Relaxed point defects in V2GaC (P63/mmc)

Each is one defect in a periodic cell, named by the atoms that it adds and removes. Nearby atoms may have rearranged, and its site needn't be the most stable one. Unless it was free, the lattice is the bulk crystal's, which may come from another functional.

One interstitial Si atom (C18Ga18SiV36), relaxed in r2SCAN with the lattice free:
73
Lattice="4.4183 7.6528 0 4.4183 -7.6528 0 0 -0.0001 -12.7191" pbc="T T T"
C 2.962 -5.1 -12.707
C 7.362 -2.53 -12.707
C 2.936 -0.005 -12.708
C 4.42 2.557 -12.629
V 4.428 -4.245 -11.645
V 2.944 -1.702 -11.645
V 5.889 -1.688 -11.645
V 1.464 0.85 -11.64
V 4.418 0.835 -11.595
V 7.376 0.85 -11.64
V 2.93 3.419 -11.595
V 5.912 3.416 -11.595
V 4.42 5.97 -11.64
Ga 4.423 -5.947 -9.544
Ga 2.976 -3.387 -9.544
Ga 5.871 -3.375 -9.544
Ga 4.413 -0.874 -9.544
Ga 1.473 -0.847 -9.544
Ga 7.364 -0.842 -9.544
Ga 2.923 1.694 -9.544
Ga 5.915 1.692 -9.544
Ga 4.421 4.285 -9.544
V 4.418 0.835 -7.492
V 2.93 3.419 -7.492
V 5.912 3.416 -7.492
V 4.428 -4.245 -7.442
V 2.944 -1.702 -7.442
V 5.889 -1.688 -7.442
V 1.464 0.85 -7.448
V 7.376 0.85 -7.448
V 4.42 5.97 -7.448
C 4.42 2.557 -6.459
C 4.42 -7.647 -6.367
C 2.962 -5.1 -6.38
C 1.471 -2.545 -6.363
C 4.42 -2.545 -6.351
C 7.362 -2.53 -6.38
C 2.936 -0.005 -6.38
C 5.895 0.009 -6.363
C 1.476 2.554 -6.363
V 2.988 1.712 -5.352
V 5.867 1.739 -5.352
V 4.404 4.219 -5.352
V 2.941 -3.412 -5.276
V 5.911 -3.392 -5.276
V 4.408 -0.831 -5.276
V 4.424 -5.967 -5.224
V 1.455 -0.838 -5.224
V 7.381 -0.831 -5.224
Si 4.42 -7.647 -3.184
Ga 4.512 -4.138 -3.184
Ga 2.994 -1.829 -3.184
Ga 5.753 -1.669 -3.184
Ga 2.177 0.714 -3.184
Ga 4.67 0.851 -3.184
Ga 7.137 1.535 -3.184
Ga 2.818 3.193 -3.184
Ga 5.772 3.627 -3.184
Ga 3.946 5.421 -3.184
V 4.424 -5.967 -1.144
V 2.941 -3.412 -1.092
V 5.911 -3.392 -1.092
V 1.455 -0.838 -1.144
V 4.408 -0.831 -1.092
V 7.381 -0.831 -1.144
V 2.988 1.712 -1.016
V 5.867 1.739 -1.016
V 4.404 4.219 -1.016
C 4.42 -7.647 -0.001
C 1.471 -2.545 -0.005
C 4.42 -2.545 -0.017
C 5.895 0.009 -0.005
C 1.476 2.554 -0.005
